Relaxed structures: Fm-3m LiH(100) on Fm-3m CaTe(100)

5 cells of LiH(100) on 2 of CaTe(100), with [031] along [001]; the film is strained by +0.8% and +0.8% in the plane and −0.2% along its normal. The learned potential PET-MAD placed the film on the substrate, for up to three pairs of terminations. DFT then relaxed up to 6 Å on each side of the interface, with the rest of the substrate held and the rest of the film rigid, and the same atoms of each slab alone.

The interface (12 Ca, 45 H, 45 Li and 12 Te atoms), relaxed in r2SCAN+rVV10:
114
Lattice="4.497 4.497 0 -4.497 4.497 0 0 0 48" pbc="T T F"
Te -4.494 4.496 6.611
Te 0.003 4.496 6.611
Ca -2.244 2.248 6.776
Ca -2.244 6.745 6.776
Ca -4.49 4.5 9.816
Ca 0.007 4.5 9.816
Te -2.246 2.25 9.868
Te -2.246 6.747 9.868
Te 0 0 13.022
Ca -2.248 2.248 13.022
Ca 2.248 2.248 13.022
Te 0 4.497 13.022
Ca 0 0 16.202
Te -2.248 2.248 16.202
Te 2.248 2.248 16.202
Ca 0 4.497 16.202
Te 0 0 19.328
Ca 2.247 2.249 19.372
Ca -2.247 2.25 19.372
Te 0.001 4.5 19.358
Ca 4.49 4.495 22.401
Te -2.242 2.256 22.538
Ca 0.011 4.504 22.534
Te -2.251 6.742 22.539
H 0.057 4.532 24.947
Li 1.021 2.664 25.464
Li -1.791 3.599 25.493
Li 1.944 5.486 25.459
Li -0.865 6.399 25.485
H -0.763 1.81 25.631
H 2.814 3.699 25.618
H 0.921 7.267 25.645
H -2.645 5.382 25.654
Li -4.412 4.54 25.837
H 0.972 2.777 27.545
H -1.683 3.645 27.549
H 1.843 5.428 27.544
H -0.812 6.302 27.547
Li -0.814 1.877 27.564
Li 2.738 3.648 27.561
H -4.42 4.539 27.643
Li 0.081 4.537 27.644
Li -2.581 5.434 27.57
Li 0.971 7.196 27.567
H -0.822 1.846 29.561
Li 0.982 2.734 29.569
Li -1.725 3.635 29.569
H 2.772 3.637 29.561
Li -4.418 4.538 29.561
H 0.08 4.538 29.565
H -2.613 5.44 29.562
Li 1.884 5.441 29.569
Li -0.823 6.343 29.569
H 0.981 7.231 29.561
Li -0.82 1.84 31.559
H 0.979 2.74 31.559
H -1.719 3.639 31.559
Li 2.778 3.639 31.559
H -4.417 4.538 31.559
Li 0.08 4.538 31.559
Li -2.619 5.438 31.559
H 1.878 5.438 31.559
H -0.82 6.337 31.559
Li 0.979 7.237 31.559
H -0.82 1.84 33.552
Li 0.979 2.74 33.552
Li -1.719 3.639 33.552
H 2.778 3.639 33.552
Li -4.417 4.538 33.552
H 0.08 4.538 33.552
H -2.619 5.438 33.552
Li 1.878 5.438 33.552
Li -0.82 6.337 33.552
H 0.979 7.237 33.552
Li -0.82 1.84 35.544
H 0.979 2.74 35.544
H -1.719 3.639 35.544
Li 2.778 3.639 35.544
H -4.417 4.538 35.544
Li 0.08 4.538 35.544
Li -2.619 5.438 35.544
H 1.878 5.438 35.544
H -0.82 6.337 35.544
Li 0.979 7.237 35.544
H -0.82 1.84 37.536
Li 0.979 2.74 37.536
Li -1.719 3.639 37.536
H 2.778 3.639 37.536
Li -4.417 4.538 37.536
H 0.08 4.538 37.536
H -2.619 5.438 37.536
Li 1.878 5.438 37.536
Li -0.82 6.337 37.536
H 0.979 7.237 37.536
Li -0.82 1.842 39.513
H 0.98 2.742 39.509
H -1.718 3.641 39.509
Li 2.777 3.641 39.513
H -4.416 4.541 39.509
Li 0.079 4.54 39.513
Li -2.619 5.44 39.513
H 1.879 5.44 39.509
H -0.819 6.34 39.509
Li 0.978 7.238 39.513
Li 0.979 2.74 41.428
Li -1.719 3.64 41.428
Li -4.418 4.539 41.428
Li 1.878 5.438 41.428
Li -0.82 6.338 41.428
H -0.818 1.844 41.492
H 2.78 3.643 41.492
H 0.082 4.542 41.492
H -2.617 5.441 41.492
H 0.981 7.24 41.492

The strained slab of Fm-3m LiH(100) alone (45 H and 45 Li atoms), relaxed in r2SCAN+rVV10:
90
Lattice="4.497 4.497 0 -4.497 4.497 0 0 0 30.24" pbc="T T F"
H -0.821 1.84 7.164
Li 0.978 2.739 7.214
Li -1.721 3.638 7.214
H 2.776 3.639 7.164
Li -4.419 4.538 7.214
H 0.078 4.538 7.164
H -2.62 5.438 7.164
Li 1.877 5.437 7.214
Li -0.821 6.336 7.214
H 0.978 7.237 7.164
Li -0.822 1.839 9.151
H 0.978 2.739 9.156
H -1.721 3.638 9.156
Li 2.776 3.638 9.151
H -4.419 4.538 9.156
Li 0.077 4.537 9.151
Li -2.621 5.437 9.151
H 1.877 5.437 9.156
H -0.821 6.336 9.156
Li 0.977 7.236 9.151
H -0.821 1.839 11.136
Li 0.977 2.738 11.134
Li -1.721 3.637 11.134
H 2.776 3.637 11.136
Li -4.42 4.536 11.134
H 0.078 4.537 11.136
H -2.62 5.436 11.136
Li 1.876 5.436 11.134
Li -0.822 6.335 11.134
H 0.978 7.235 11.136
Li -0.821 1.837 13.111
H 0.977 2.737 13.111
H -1.721 3.636 13.111
Li 2.776 3.636 13.111
H -4.419 4.535 13.111
Li 0.078 4.535 13.111
Li -2.62 5.435 13.111
H 1.877 5.435 13.111
H -0.821 6.334 13.111
Li 0.978 7.234 13.111
H -0.821 1.837 15.104
Li 0.977 2.737 15.104
Li -1.721 3.636 15.104
H 2.776 3.636 15.104
Li -4.419 4.535 15.104
H 0.078 4.535 15.104
H -2.62 5.435 15.104
Li 1.877 5.435 15.104
Li -0.821 6.334 15.104
H 0.978 7.234 15.104
Li -0.821 1.837 17.096
H 0.977 2.737 17.096
H -1.721 3.636 17.096
Li 2.776 3.636 17.096
H -4.419 4.535 17.096
Li 0.078 4.535 17.096
Li -2.62 5.435 17.096
H 1.877 5.435 17.096
H -0.821 6.334 17.096
Li 0.978 7.234 17.096
H -0.821 1.837 19.088
Li 0.977 2.737 19.088
Li -1.721 3.636 19.088
H 2.776 3.636 19.088
Li -4.419 4.535 19.088
H 0.078 4.535 19.088
H -2.62 5.435 19.088
Li 1.877 5.435 19.088
Li -0.821 6.334 19.088
H 0.978 7.234 19.088
Li -0.822 1.839 21.065
H 0.979 2.739 21.061
H -1.72 3.638 21.061
Li 2.776 3.638 21.065
H -4.418 4.538 21.061
Li 0.078 4.537 21.065
Li -2.621 5.437 21.065
H 1.878 5.437 21.061
H -0.82 6.337 21.061
Li 0.977 7.235 21.065
H -0.819 1.841 23.044
Li 0.977 2.737 22.98
Li -1.721 3.637 22.98
H 2.778 3.64 23.044
Li -4.419 4.536 22.98
H 0.08 4.539 23.044
H -2.618 5.439 23.044
Li 1.877 5.435 22.98
Li -0.822 6.335 22.98
H 0.98 7.237 23.044
